Relaxed structures: BaInAlTe4

In BaInAlTe4, a fraction x of the Ba atoms was replaced by Ca. Every composition used one cell of 14 atoms with 2 of these sites, and the atoms and the lattice relaxed.

BaInAlTe4 (P4/nbm), relaxed in rev-vdW-DF2 (VASP):
{"group": "P4/nbm", "origin": 2, "cell": {"a": 8.58, "c": 7.035}, "sites": [["Al", "2c", 0.25, 0.75, 0], ["Ba", "2a", 0.25, 0.25, 0], ["In", "2d", 0.25, 0.75, 0.5], ["Te", "8m", 0.0758, 0.5758, 0.2337]]}

BaInAlTe4 (P4/nbm), relaxed in r2SCAN+D4 (our DFT code):
{"group": "P4/nbm", "origin": 2, "cell": {"a": 8.641, "c": 7.024}, "sites": [["Al", "2c", 0.25, 0.75, 0], ["Ba", "2a", 0.25, 0.25, 0], ["In", "2d", 0.25, 0.75, 0.5], ["Te", "8m", 0.0795, 0.5795, 0.2338]]}

BaCaIn2Al2Te8 (P422), relaxed in PBEsol (our DFT code):
{"group": "P422", "cell": {"a": 8.263, "c": 6.947}, "sites": [["Al", "2e", 0, 0.5, 0], ["Ba", "1c", 0.5, 0.5, 0], ["Ca", "1a", 0, 0, 0], ["In", "2f", 0, 0.5, 0.5], ["Te", "8p", 0.1712, 0.3116, 0.2316]]}

BaCaIn2Al2Te8 (P422), relaxed in rev-vdW-DF2 (VASP):
{"group": "P422", "cell": {"a": 8.33, "c": 7.027}, "sites": [["Al", "2e", 0, 0.5, 0], ["Ba", "1c", 0.5, 0.5, 0], ["Ca", "1a", 0, 0, 0], ["In", "2f", 0, 0.5, 0.5], ["Te", "8p", 0.1709, 0.3118, 0.2315]]}

BaCaIn2Al2Te8 (P422), relaxed in r2SCAN+D4 (our DFT code):
{"group": "P422", "cell": {"a": 8.385, "c": 7.015}, "sites": [["Al", "2e", 0, 0.5, 0], ["Ba", "1c", 0.5, 0.5, 0], ["Ca", "1a", 0, 0, 0], ["In", "2f", 0, 0.5, 0.5], ["Te", "8p", 0.1675, 0.316, 0.232]]}

CaInAlTe4 (P4/nbm), relaxed in r2SCAN+D4 (our DFT code):
{"group": "P4/nbm", "origin": 2, "cell": {"a": 8.137, "c": 7.017}, "sites": [["Al", "2c", 0.25, 0.75, 0], ["Ca", "2a", 0.25, 0.25, 0], ["In", "2d", 0.25, 0.75, 0.5], ["Te", "8m", 0.069, 0.569, 0.2304]]}
